Relaxed surfaces of Al9Ir9Ba2 (P4/nmm)

Miller indices refer to the conventional cell with roughly a = 4.2 Å, c = 38.3 Å. A slab's termination, or an adsorbate's site, needn't be the most stable one. Unless it was free, the lattice is the bulk crystal's, which may come from another functional.

A (201) slab (90 Al, 20 Ba and 90 Ir atoms), relaxed in r2SCAN+rVV10 with the first 74 atoms held:
200
Lattice="4.1892 0 0 0 76.6912 0 0 0 26.4081" pbc="T T F"
Ir 3.142 21.711 11.276
Ir 1.047 60.064 11.277
Al 1.047 23.239 11.36
Ir 3.142 24.713 11.441
Al 3.142 61.584 11.36
Ir 1.047 63.067 11.441
Al 1.047 26.273 11.526
Al 3.142 64.618 11.526
Ir 3.142 27.768 11.608
Ir 1.047 66.069 11.605
Al 1.047 29.326 11.693
Al 3.142 67.672 11.693
Ba 3.142 32.131 11.846
Ir 1.047 69.06 11.769
Ba 1.047 73.374 12.005
Ir 3.142 36.453 12.083
Ir 1.047 0.863 12.234
Al 1.047 37.831 12.158
Al 3.142 76.176 12.158
Ba 3.142 40.633 12.312
Ba 1.047 5.185 12.47
Ir 3.142 44.947 12.548
Al 3.142 7.99 12.624
Al 1.047 46.335 12.624
Ir 1.047 9.547 12.709
Ir 3.142 47.938 12.711
Al 3.142 11.043 12.791
Al 1.047 49.389 12.791
Ir 1.047 12.603 12.876
Ir 3.142 50.94 12.875
Al 3.142 14.077 12.957
Ir 1.047 15.605 13.04
Al 1.047 52.423 12.957
Ir 3.142 53.943 13.04
Al 3.142 17.094 13.122
Al 1.047 55.44 13.122
Ir 1.047 18.603 13.204
Ir 3.142 56.944 13.204
Al 3.142 20.108 13.286
Al 1.047 58.453 13.286
Ir 1.047 21.604 13.368
Ir 3.142 59.942 13.368
Al 3.142 23.124 13.451
Ir 1.047 24.607 13.533
Al 1.047 61.47 13.451
Ir 3.142 62.944 13.532
Al 3.142 26.158 13.617
Al 1.047 64.504 13.617
Ir 1.047 27.609 13.697
Ir 3.142 66 13.699
Al 3.142 29.212 13.785
Al 1.047 67.557 13.785
Ir 1.047 30.6 13.86
Ba 3.142 70.362 13.938
Ba 1.047 34.914 14.096
Al 3.142 37.716 14.25
Ir 3.142 74.684 14.174
Al 1.047 76.062 14.25
Ir 1.047 39.094 14.325
Ba 3.142 2.173 14.403
Ir 3.142 6.487 14.639
Ba 1.047 43.417 14.562
Al 1.047 7.875 14.715
Al 3.142 46.221 14.715
Ir 3.142 9.478 14.803
Ir 1.047 47.779 14.8
Al 1.047 10.929 14.882
Al 3.142 49.274 14.882
Ir 3.142 12.48 14.967
Al 1.047 13.963 15.048
Ir 1.047 50.834 14.967
Al 3.142 52.308 15.048
Ir 3.142 15.483 15.131
Ir 1.047 53.836 15.132
Ir 3.142 36.914 7.967
Ba 3.142 40.615 7.952
Ba 1.047 5.956 8.074
Al 1.047 38.022 8.229
Al 3.142 8.68 8.424
Al 3.142 11.506 8.428
Ir 3.142 45.507 8.405
Al 1.047 46.846 8.401
Al 1.047 49.799 8.458
Ir 1.047 10.011 8.613
Al 3.142 14.393 8.61
Ir 3.142 48.329 8.638
Al 1.047 52.733 8.602
Ir 1.047 12.919 8.774
Al 3.142 17.372 8.788
Ir 3.142 51.25 8.768
Al 1.047 55.695 8.782
Ir 1.047 15.867 8.924
Al 3.142 20.383 8.932
Ir 3.142 54.199 8.924
Al 1.047 58.715 8.944
Ir 1.047 18.866 9.082
Al 3.142 23.347 9.089
Ir 3.142 57.193 9.082
Al 1.047 61.705 9.093
Ir 3.142 60.205 9.25
Ir 1.047 21.861 9.251
Al 3.142 26.311 9.281
Al 1.047 64.641 9.267
Ir 1.047 24.819 9.426
Ir 3.142 63.165 9.428
Ba 1.047 35.018 9.542
Ir 1.047 27.785 9.601
Al 3.142 29.352 9.589
Ir 3.142 66.152 9.596
Al 1.047 67.555 9.606
Ba 3.142 70.382 9.611
Ir 1.047 30.677 9.748
Ba 3.142 2.13 10.083
Al 3.142 37.951 10.129
Ir 3.142 74.902 10.109
Ir 1.047 39.466 10.191
Ba 1.047 43.83 10.183
Al 1.047 76.094 10.221
Ir 3.142 6.875 10.269
Al 1.047 8.271 10.486
Al 3.142 46.565 10.547
Ir 3.142 9.793 10.681
Al 1.047 11.277 10.708
Ir 1.047 48.072 10.674
Al 3.142 49.613 10.701
Ir 3.142 12.752 10.828
Al 1.047 14.255 10.842
Ir 1.047 51.099 10.824
Al 3.142 52.593 10.838
Ir 3.142 15.739 10.983
Al 1.047 17.244 10.987
Ir 1.047 54.085 10.985
Al 3.142 55.58 10.989
Ir 3.142 18.727 11.14
Ir 1.047 57.073 11.14
Al 3.142 58.578 11.148
Al 1.047 20.237 11.152
Al 1.047 16.969 15.26
Ir 3.142 18.474 15.268
Al 3.142 55.31 15.256
Ir 1.047 56.82 15.268
Al 1.047 19.967 15.419
Ir 3.142 21.463 15.423
Al 3.142 58.303 15.421
Ir 1.047 59.809 15.425
Al 1.047 22.954 15.57
Ir 3.142 24.448 15.584
Al 3.142 61.292 15.566
Ir 1.047 62.795 15.581
Al 1.047 25.934 15.708
Ir 3.142 27.475 15.734
Al 3.142 64.27 15.7
Ir 1.047 65.754 15.727
Al 1.047 28.982 15.861
Al 3.142 67.276 15.922
Ir 1.047 68.672 16.139
Ba 3.142 31.717 16.225
Ir 3.142 36.082 16.217
Al 3.142 76.144 16.187
Ir 1.047 0.645 16.299
Al 1.047 37.596 16.279
Ba 1.047 73.417 16.325
Ir 3.142 44.87 16.66
Ba 1.047 5.165 16.797
Al 3.142 7.992 16.803
Ir 1.047 9.395 16.812
Al 1.047 46.195 16.819
Ir 3.142 47.762 16.807
Ba 3.142 40.529 16.866
Ir 1.047 12.382 16.981
Ir 3.142 50.728 16.982
Al 3.142 10.907 17.141
Al 1.047 49.237 17.127
Ir 1.047 15.342 17.158
Ir 3.142 53.686 17.157
Al 3.142 13.842 17.315
Ir 1.047 18.354 17.326
Al 1.047 52.2 17.319
Ir 3.142 56.681 17.326
Al 3.142 16.833 17.464
Ir 1.047 21.348 17.484
Al 1.047 55.164 17.476
Ir 3.142 59.68 17.484
Al 3.142 19.852 17.626
Ir 1.047 24.297 17.64
Al 1.047 58.175 17.621
Ir 3.142 62.628 17.634
Al 3.142 22.814 17.806
Ir 1.047 27.218 17.77
Al 1.047 61.154 17.798
Ir 3.142 65.536 17.795
Al 3.142 25.748 17.95
Al 3.142 28.702 18.007
Ir 1.047 30.04 18.003
Al 1.047 64.041 17.981
Al 1.047 66.868 17.984
Al 3.142 37.525 18.179
Ba 3.142 69.591 18.334
Ir 1.047 38.633 18.441
Ba 1.047 34.932 18.456

A (102) slab (54 Al, 12 Ba and 54 Ir atoms), relaxed in r2SCAN+rVV10 with the first 70 atoms held:
120
Lattice="4.1892 0 0 0 39.1943 0 0 0 31.1688" pbc="T T F"
Al 1.047 25.424 12.087
Al 3.142 16.108 12.193
Al 1.047 6.753 12.29
Ir 3.142 26.887 12.407
Ir 1.047 17.585 12.516
Al 3.142 37.179 12.515
Ir 3.142 8.322 12.633
Al 1.047 28.411 12.741
Al 3.142 19.056 12.838
Ir 1.047 38.527 12.81
Al 1.047 9.741 12.943
Ir 1.047 20.52 13.158
Ir 3.142 11.258 13.275
Ba 3.142 31.155 13.341
Al 3.142 22.008 13.484
Al 1.047 12.709 13.593
Ba 1.047 3.562 13.735
Ir 1.047 23.459 13.801
Ir 3.142 14.196 13.918
Al 3.142 24.976 14.133
Al 1.047 15.66 14.239
Al 3.142 6.306 14.336
Ir 3.142 35.384 14.266
Ir 1.047 26.395 14.444
Ir 3.142 17.132 14.561
Al 1.047 36.732 14.561
Ir 1.047 7.83 14.669
Al 3.142 27.963 14.787
Al 1.047 18.609 14.884
Al 3.142 9.293 14.989
Ir 1.047 29.322 15.084
Ba 3.142 0.279 15.161
Ir 3.142 20.066 15.203
Ir 1.047 10.819 15.323
Al 1.047 21.56 15.53
Al 3.142 12.261 15.639
Ir 3.142 23.003 15.845
Ir 1.047 13.756 15.966
Ba 1.047 33.542 16.008
Ir 3.142 4.499 16.085
Al 1.047 24.529 16.179
Al 3.142 15.213 16.285
Al 1.047 5.858 16.382
Ir 3.142 25.992 16.499
Ir 1.047 16.689 16.608
Al 3.142 36.284 16.607
Ir 3.142 7.426 16.725
Al 1.047 27.516 16.833
Al 3.142 18.161 16.93
Ir 1.047 37.632 16.902
Al 1.047 8.845 17.036
Ir 1.047 19.625 17.25
Ir 3.142 10.363 17.368
Ba 3.142 30.259 17.433
Al 3.142 21.112 17.576
Al 1.047 11.813 17.685
Ba 1.047 2.666 17.828
Ir 1.047 22.563 17.893
Ir 3.142 13.301 18.011
Al 3.142 24.081 18.225
Al 1.047 14.765 18.331
Al 3.142 5.41 18.428
Ir 3.142 34.488 18.359
Ir 1.047 25.5 18.536
Ir 3.142 16.237 18.653
Al 1.047 35.836 18.654
Ir 1.047 6.934 18.762
Al 3.142 27.068 18.879
Al 1.047 17.713 18.976
Al 3.142 8.397 19.082
Ir 3.142 6.809 7.907
Al 1.047 8.105 8.14
Ir 3.142 9.457 8.67
Al 1.047 10.918 8.716
Ba 1.047 4.85 9.272
Ir 3.142 12.259 9.275
Al 1.047 13.742 9.341
Ir 3.142 15.13 9.911
Al 1.047 16.63 10
Al 3.142 7.351 10.247
Ir 3.142 36.424 10.237
Ir 1.047 8.808 10.639
Ir 3.142 18.047 10.556
Al 1.047 19.568 10.633
Al 1.047 37.561 10.561
Al 3.142 10.315 10.923
Ba 3.142 1.019 10.952
Ir 3.142 20.979 11.194
Ir 1.047 11.754 11.286
Al 1.047 22.49 11.264
Al 3.142 13.223 11.524
Ba 1.047 34.513 11.645
Ir 3.142 23.892 11.842
Ir 3.142 5.43 11.933
Ir 1.047 14.661 11.92
Ir 3.142 19.16 19.248
Ir 1.047 28.391 19.236
Ir 1.047 9.93 19.326
Ba 3.142 38.503 19.524
Al 1.047 20.598 19.644
Al 3.142 11.331 19.905
Ir 3.142 22.067 19.883
Ir 1.047 12.843 19.975
Al 1.047 23.506 20.246
Ba 1.047 32.802 20.217
Al 3.142 14.253 20.536
Ir 3.142 25.013 20.529
Ir 1.047 15.775 20.613
Al 3.142 35.455 20.608
Al 1.047 26.47 20.922
Ir 1.047 36.592 20.932
Al 3.142 17.191 21.168
Ir 1.047 18.691 21.258
Al 3.142 20.08 21.827
Ir 1.047 21.562 21.894
Ba 3.142 28.971 21.897
Al 3.142 22.903 22.453
Ir 1.047 24.364 22.499
Al 3.142 25.716 23.029
Ir 1.047 27.012 23.262

A (203) slab (90 Al, 20 Ba and 90 Ir atoms), relaxed in r2SCAN+rVV10 with the first 114 atoms held:
200
Lattice="4.1892 0 0 0 77.6012 0 0 0 30.0272" pbc="T T F"
Al 3.142 19.533 12.158
Al 1.047 58.333 12.158
Al 1.047 7.218 12.259
Al 3.142 46.018 12.259
Ir 1.047 21.011 12.4
Ir 3.142 59.805 12.399
Ir 3.142 8.802 12.519
Ir 1.047 47.558 12.512
Ba 1.047 73.305 12.492
Al 3.142 22.514 12.647
Al 1.047 61.314 12.647
Ir 3.142 35.912 12.723
Al 1.047 10.235 12.754
Al 3.142 49.036 12.754
Ir 1.047 23.979 12.887
Al 1.047 37.274 12.947
Ir 3.142 62.772 12.886
Al 3.142 76.075 12.947
Ir 3.142 11.768 13.006
Ir 1.047 50.577 13.007
Al 3.142 25.512 13.139
Al 1.047 64.313 13.139
Al 1.047 13.234 13.246
Al 3.142 52.034 13.246
Ir 1.047 77.436 13.17
Ir 1.047 26.946 13.374
Ba 3.142 40.044 13.401
Ir 3.142 65.791 13.382
Ir 3.142 14.736 13.493
Ir 1.047 53.544 13.494
Al 3.142 28.53 13.634
Al 1.047 67.33 13.634
Al 1.047 16.215 13.736
Al 3.142 55.016 13.736
Ba 1.047 4.107 13.871
Ir 1.047 29.902 13.859
Ir 3.142 17.702 13.98
Ir 1.047 56.507 13.981
Ir 3.142 44.307 14.101
Ba 3.142 70.102 14.089
Al 1.047 19.193 14.225
Al 3.142 57.994 14.225
Al 3.142 6.878 14.326
Al 1.047 45.679 14.326
Ir 3.142 20.665 14.466
Ir 1.047 59.473 14.467
Ir 1.047 8.418 14.579
Ba 1.047 34.165 14.559
Ir 3.142 47.263 14.586
Al 1.047 22.175 14.714
Al 3.142 60.975 14.714
Al 3.142 9.896 14.821
Al 1.047 48.696 14.821
Ir 3.142 74.374 14.79
Ir 3.142 23.632 14.953
Al 3.142 36.935 15.014
Ir 1.047 62.441 14.954
Al 1.047 75.735 15.014
Ir 1.047 11.437 15.074
Ir 3.142 50.23 15.073
Al 1.047 25.173 15.206
Ir 1.047 38.297 15.237
Al 3.142 63.974 15.206
Al 3.142 12.895 15.313
Al 1.047 51.695 15.313
Ir 3.142 26.651 15.449
Ir 1.047 65.407 15.441
Ba 3.142 0.904 15.468
Ir 1.047 14.404 15.561
Ir 3.142 53.198 15.56
Al 1.047 28.191 15.701
Al 3.142 66.991 15.701
Al 3.142 15.876 15.803
Al 1.047 54.676 15.803
Ba 1.047 42.568 15.938
Ir 1.047 68.364 15.926
Ir 1.047 17.367 16.047
Ir 3.142 56.163 16.047
Ir 3.142 5.167 16.168
Ba 3.142 30.962 16.156
Al 3.142 18.854 16.291
Al 1.047 57.655 16.291
Al 1.047 6.539 16.393
Al 3.142 45.34 16.393
Ir 1.047 20.333 16.534
Ir 3.142 59.126 16.533
Ir 1.047 46.879 16.646
Ba 1.047 72.627 16.626
Ir 3.142 8.123 16.653
Al 3.142 21.835 16.781
Al 1.047 60.636 16.781
Al 1.047 9.557 16.888
Ir 3.142 35.234 16.857
Al 3.142 48.357 16.888
Ir 1.047 23.301 17.021
Ir 3.142 62.093 17.02
Ir 3.142 11.09 17.14
Al 1.047 36.596 17.081
Ir 1.047 49.899 17.141
Al 3.142 75.396 17.081
Al 3.142 24.834 17.273
Al 1.047 63.635 17.273
Ir 1.047 76.758 17.304
Al 1.047 12.555 17.38
Al 3.142 51.356 17.38
Ir 1.047 26.267 17.508
Ba 3.142 39.365 17.535
Ir 3.142 65.113 17.515
Ir 3.142 14.058 17.627
Ir 1.047 52.866 17.628
Al 3.142 27.851 17.768
Al 1.047 66.652 17.768
Al 1.047 15.537 17.87
Al 3.142 54.337 17.87
Ir 3.142 7.042 7.878
Al 1.047 8.349 8.045
Ir 3.142 9.728 8.501
Al 1.047 11.189 8.479
Al 1.047 14.044 8.948
Ir 3.142 12.564 8.958
Ba 1.047 5.156 9.352
Ir 3.142 15.457 9.43
Al 1.047 16.962 9.451
Ir 3.142 18.413 9.927
Al 1.047 19.926 9.941
Ir 3.142 45.385 9.944
Al 1.047 46.686 10.092
Al 3.142 7.711 10.186
Ba 1.047 35.242 10.345
Ir 3.142 21.365 10.416
Al 1.047 22.88 10.404
Ir 1.047 9.186 10.501
Ir 3.142 48.069 10.546
Al 1.047 49.552 10.54
Al 3.142 10.707 10.706
Ir 3.142 75.062 10.804
Ir 3.142 24.293 10.898
Al 1.047 25.773 10.882
Ir 1.047 12.164 10.993
Ir 3.142 50.946 11.022
Al 1.047 52.455 11.017
Al 1.047 76.234 11.021
Al 3.142 37.781 11.089
Ba 3.142 1.367 11.22
Al 3.142 13.648 11.155
Ir 1.047 38.962 11.228
Ir 3.142 27.236 11.383
Ba 1.047 43.411 11.41
Ir 1.047 15.105 11.474
Al 1.047 28.619 11.534
Ir 3.142 53.869 11.502
Al 1.047 55.375 11.508
Al 3.142 16.593 11.624
Ba 3.142 31.397 11.888
Ir 3.142 5.881 11.976
Ir 1.047 18.052 11.953
Ir 3.142 56.824 11.99
Ir 1.047 55.846 18.037
Ba 1.047 3.672 18.139
Ir 3.142 17.017 18.075
Ir 1.047 29.188 18.051
Al 1.047 18.477 18.403
Al 3.142 6.45 18.493
Al 3.142 57.296 18.519
Ir 1.047 58.801 18.525
Ir 1.047 7.833 18.644
Ir 3.142 19.964 18.554
Ba 3.142 69.259 18.618
Ba 1.047 33.702 18.807
Ir 3.142 73.708 18.799
Al 1.047 21.421 18.872
Al 1.047 74.89 18.938
Ir 3.142 22.906 19.034
Al 3.142 36.437 19.006
Al 3.142 60.215 19.01
Ir 1.047 61.724 19.005
Al 3.142 9.296 19.145
Ir 1.047 10.776 19.129
Ir 1.047 37.609 19.224
Al 1.047 24.362 19.322
Ir 3.142 25.883 19.526
Al 3.142 63.118 19.487
Ir 1.047 64.602 19.481
Al 3.142 12.19 19.623
Ir 1.047 13.704 19.611
Ba 3.142 77.428 19.683
Al 1.047 27.358 19.842
Al 3.142 65.984 19.935
Al 3.142 15.143 20.086
Ir 1.047 16.656 20.1
Ir 1.047 67.286 20.083
Al 3.142 18.107 20.576
Ir 1.047 19.612 20.597
Ba 3.142 29.913 20.675
Al 3.142 21.025 21.079
Ir 1.047 22.505 21.069
Al 3.142 23.88 21.549
Ir 1.047 25.342 21.526
Al 3.142 26.72 21.983
Ir 1.047 28.027 22.149

A (116) slab (72 Al, 16 Ba and 72 Ir atoms), relaxed in r2SCAN+rVV10 with the first 63 atoms held:
160
Lattice="5.9244 0 0 0 42.2124 0 0 0 26.417" pbc="T T F"
Ir 0 4.593 11.214
Ba 0 32.669 11.184
Al 1.481 29.498 11.345
Al 4.443 29.498 11.345
Al 1.481 22.721 11.465
Al 4.443 22.721 11.465
Ir 0 40.346 11.482
Al 1.481 15.996 11.609
Al 4.443 15.996 11.609
Al 1.481 9.252 11.744
Al 4.443 9.252 11.744
Ir 0 27.418 12.012
Ir 2.962 27.459 12.031
Ba 2.962 41.64 12.082
Ir 0 20.71 12.164
Ir 2.962 20.716 12.167
Al 1.481 38.471 12.244
Al 4.443 38.471 12.244
Ir 0 14.019 12.324
Ir 2.962 14.013 12.321
Ba 2.962 35.301 12.406
Ir 0 7.311 12.476
Ir 2.962 7.27 12.457
Al 1.481 25.477 12.744
Al 4.443 25.477 12.744
Al 1.481 18.733 12.879
Al 4.443 18.733 12.879
Al 1.481 12.008 13.023
Al 4.443 12.008 13.023
Ir 0 36.596 13.006
Al 1.481 5.231 13.143
Al 4.443 5.231 13.143
Ba 0 2.06 13.304
Ir 0 30.136 13.274
Ir 0 23.437 13.43
Ir 2.962 23.444 13.433
Ir 0 16.743 13.588
Ir 2.962 16.739 13.586
Ir 0 10.038 13.742
Ir 2.962 10.045 13.745
Ir 2.962 3.346 13.901
Ba 2.962 31.422 13.871
Al 1.481 28.251 14.031
Al 4.443 28.251 14.031
Al 1.481 21.474 14.151
Al 4.443 21.474 14.151
Ir 2.962 39.099 14.168
Al 1.481 14.749 14.295
Al 4.443 14.749 14.295
Al 1.481 8.005 14.431
Al 4.443 8.005 14.431
Ir 0 26.212 14.718
Ir 2.962 26.171 14.699
Ba 0 40.393 14.769
Ir 0 19.469 14.854
Ir 2.962 19.462 14.851
Al 1.481 37.224 14.931
Al 4.443 37.224 14.931
Ir 0 12.766 15.008
Ir 2.962 12.772 15.011
Ir 0 6.023 15.144
Ba 0 34.054 15.093
Ir 2.962 6.064 15.163
Ba 0 6.951 7.365
Ba 2.962 33.547 8.006
Ir 0 25.885 8.258
Ir 2.962 25.898 8.257
Ir 0 32.501 8.31
Ir 0 19.224 8.385
Ir 2.962 19.222 8.388
Ir 0 12.535 8.54
Ir 2.962 12.54 8.536
Ir 2.962 6.334 8.622
Al 1.481 23.923 8.668
Al 4.443 23.923 8.668
Al 1.48 17.244 8.813
Al 4.445 17.244 8.813
Al 1.41 30.574 8.767
Al 4.514 30.574 8.767
Ba 0 0.487 8.976
Al 1.485 10.557 8.996
Al 4.44 10.557 8.996
Ir 2.962 41.687 9.169
Ir 0 28.673 9.42
Ir 2.962 28.69 9.381
Ir 0 22.049 9.514
Ir 2.962 22.044 9.514
Ba 0 36.583 9.528
Ir 0 15.358 9.658
Ir 2.962 15.362 9.661
Al 1.595 39.746 9.693
Al 4.329 39.746 9.693
Ir 0 8.62 9.841
Ir 2.962 8.649 9.763
Al 1.491 26.711 10.047
Al 4.434 26.711 10.047
Al 1.48 20.056 10.151
Al 4.445 20.056 10.151
Ba 2.962 3.492 10.282
Al 1.484 13.36 10.305
Al 4.44 13.36 10.305
Ir 2.962 37.824 10.346
Al 1.426 6.547 10.474
Al 4.499 6.547 10.474
Ir 2.962 31.431 10.552
Ir 0 24.701 10.802
Ir 2.962 24.698 10.799
Ir 0 18.015 10.939
Ir 2.962 18.018 10.939
Ir 0 11.32 11.09
Ir 2.962 11.299 11.089
Al 1.479 24.187 15.411
Al 4.446 24.187 15.411
Al 1.481 17.458 15.57
Al 4.444 17.458 15.57
Al 1.48 10.745 15.721
Al 4.444 10.745 15.721
Ir 2.962 35.345 15.743
Al 1.447 3.986 15.785
Al 4.477 3.986 15.785
Ba 2.962 0.822 16.035
Ir 2.962 28.831 15.983
Ir 0 22.119 16.185
Ir 2.962 22.1 16.186
Ir 0 15.38 16.331
Ir 2.962 15.384 16.334
Ir 0 8.686 16.471
Ir 2.962 8.678 16.484
Ir 0 2.014 16.582
Al 1.541 26.919 16.74
Al 4.383 26.919 16.74
Ba 0 30.112 16.747
Ir 0 37.775 16.837
Al 1.481 20.159 16.987
Al 4.444 20.159 16.987
Al 1.482 13.441 17.141
Al 4.442 13.441 17.141
Al 1.496 6.708 17.214
Al 4.428 6.708 17.214
Ir 2.962 24.917 17.299
Ir 0 24.98 17.299
Ir 0 18.188 17.459
Ir 2.962 18.184 17.46
Al 1.363 35.869 17.525
Al 4.561 35.869 17.525
Ir 0 11.48 17.617
Ir 2.962 11.472 17.614
Ir 2.962 4.67 17.703
Ir 0 4.805 17.733
Ba 2.962 38.971 17.659
Al 1.467 23.123 17.997
Al 4.457 23.123 17.997
Ir 0 33.907 17.989
Al 1.478 16.368 18.153
Al 4.446 16.368 18.153
Al 1.478 9.645 18.296
Al 4.447 9.645 18.296
Ba 2.962 32.931 18.261
Al 1.419 2.895 18.404
Al 4.505 2.895 18.404

A (116) slab (72 Al, 16 Ba and 72 Ir atoms), relaxed in r2SCAN+rVV10 with the first 61 atoms held:
160
Lattice="5.9244 0 0 0 42.2124 0 0 0 26.5474" pbc="T T F"
Ir 2.962 3.346 11.345
Ba 2.962 31.422 11.314
Al 1.481 28.251 11.475
Al 4.443 28.251 11.475
Al 1.481 21.474 11.595
Al 4.443 21.474 11.595
Ir 2.962 39.099 11.612
Al 1.481 14.749 11.739
Al 4.443 14.749 11.739
Al 1.481 8.005 11.874
Al 4.443 8.005 11.874
Ir 2.962 26.171 12.142
Ir 0 26.212 12.162
Ba 0 40.393 12.213
Ir 0 19.469 12.297
Ir 2.962 19.462 12.294
Al 1.481 37.224 12.374
Al 4.443 37.224 12.374
Ir 0 12.766 12.451
Ir 2.962 12.772 12.454
Ba 0 34.054 12.536
Ir 0 6.023 12.587
Ir 2.962 6.064 12.606
Al 1.481 24.23 12.874
Al 4.443 24.23 12.874
Al 1.481 17.486 13.01
Al 4.443 17.486 13.01
Ir 2.962 35.348 13.137
Al 1.481 10.761 13.154
Al 4.443 10.761 13.154
Al 1.481 3.984 13.274
Al 4.443 3.984 13.274
Ba 2.962 0.813 13.435
Ir 2.962 28.889 13.404
Ir 0 22.197 13.564
Ir 2.962 22.19 13.56
Ir 0 15.492 13.717
Ir 2.962 15.496 13.719
Ir 0 8.798 13.875
Ir 2.962 8.79 13.872
Ir 0 2.099 14.031
Ba 0 30.175 14.001
Al 1.481 27.003 14.162
Al 4.443 27.003 14.162
Al 1.481 20.226 14.282
Al 4.443 20.226 14.282
Ir 0 37.852 14.299
Al 1.481 13.501 14.426
Al 4.443 13.501 14.426
Al 1.481 6.758 14.561
Al 4.443 6.758 14.561
Ir 0 24.924 14.829
Ir 2.962 24.965 14.848
Ba 2.962 39.146 14.899
Ir 0 18.215 14.981
Ir 2.962 18.222 14.984
Ir 0 11.525 15.141
Ir 2.962 11.519 15.138
Al 1.481 35.976 15.061
Al 4.443 35.976 15.061
Ba 2.962 32.807 15.223
Ba 2.796 3.831 7.87
Al 4.532 6.656 8.128
Ba 0 32.294 8.126
Ir 2.962 24.637 8.388
Ir 0 24.651 8.386
Ir 2.963 31.251 8.433
Ir 0.001 17.976 8.517
Ir 2.962 17.978 8.514
Ir 5.833 4.721 8.746
Ir 0.014 11.316 8.663
Ir 2.959 11.314 8.666
Al 1.481 22.675 8.798
Al 4.443 22.675 8.798
Al 1.483 15.999 8.943
Al 4.443 16 8.945
Al 1.552 29.326 8.897
Al 4.373 29.326 8.897
Al 1.493 9.323 9.078
Al 4.451 9.368 9.141
Ba 2.956 41.392 9.091
Ir 5.922 40.41 9.28
Ir 0 27.441 9.511
Ir 0 20.798 9.644
Ir 2.962 20.802 9.644
Ir 2.962 27.425 9.55
Ba 2.962 35.323 9.659
Ir 0.002 14.117 9.789
Ir 2.962 14.117 9.79
Al 1.366 38.48 9.828
Al 4.557 38.479 9.828
Ir 0.043 7.423 9.927
Ir 2.97 7.37 9.901
Al 1.472 25.463 10.177
Al 4.453 25.463 10.177
Al 1.483 18.808 10.28
Al 4.442 18.808 10.28
Al 1.484 12.114 10.442
Al 4.446 12.117 10.434
Ir 0 36.562 10.481
Ba 5.878 2.073 10.598
Al 1.482 5.331 10.566
Al 4.423 5.288 10.632
Ir 0 30.183 10.682
Ir 0 23.451 10.929
Ir 2.962 23.453 10.932
Ir 0 16.771 11.069
Ir 2.962 16.77 11.069
Ir 0.006 10.057 11.216
Ir 2.963 10.055 11.214
Ir 0.007 4.819 15.242
Ir 2.968 4.779 15.213
Al 1.483 22.939 15.541
Al 4.441 22.939 15.541
Al 1.482 16.209 15.702
Al 4.444 16.21 15.701
Al 1.485 9.5 15.847
Al 4.419 2.711 15.884
Al 1.488 2.787 15.908
Al 4.448 9.491 15.851
Ir 0.001 34.094 15.87
Ir 0 27.585 16.113
Ir 0 20.852 16.316
Ir 2.962 20.87 16.316
Ir 0.001 14.136 16.464
Ir 2.964 14.133 16.463
Ba 5.779 41.951 16.483
Ir 2.821 0.826 16.551
Ir 0.023 7.418 16.607
Ir 2.963 7.427 16.603
Al 1.421 25.672 16.87
Al 4.504 25.672 16.871
Ba 2.962 28.866 16.876
Ir 2.965 36.516 16.971
Al 1.481 18.91 17.118
Al 4.444 18.911 17.119
Al 1.513 5.378 17.342
Al 4.485 5.513 17.322
Al 1.481 12.194 17.271
Al 4.449 12.188 17.269
Ir 0 23.669 17.429
Ir 2.962 23.732 17.429
Ir 0 16.936 17.591
Ir 2.963 16.938 17.59
Ir 0.009 10.22 17.743
Ir 2.963 10.228 17.743
Al 1.602 34.606 17.654
Al 4.328 34.609 17.657
Ir 5.898 3.444 17.776
Ir 3.13 3.529 17.777
Ba 0.019 37.687 17.782
Al 1.495 21.875 18.127
Al 4.43 21.875 18.127
Ir 2.965 32.648 18.123
Al 1.482 15.119 18.284
Al 4.443 15.118 18.285
Al 1.491 8.388 18.427
Al 4.448 8.395 18.414
Ba 0.002 31.671 18.39
Al 1.642 1.778 18.51
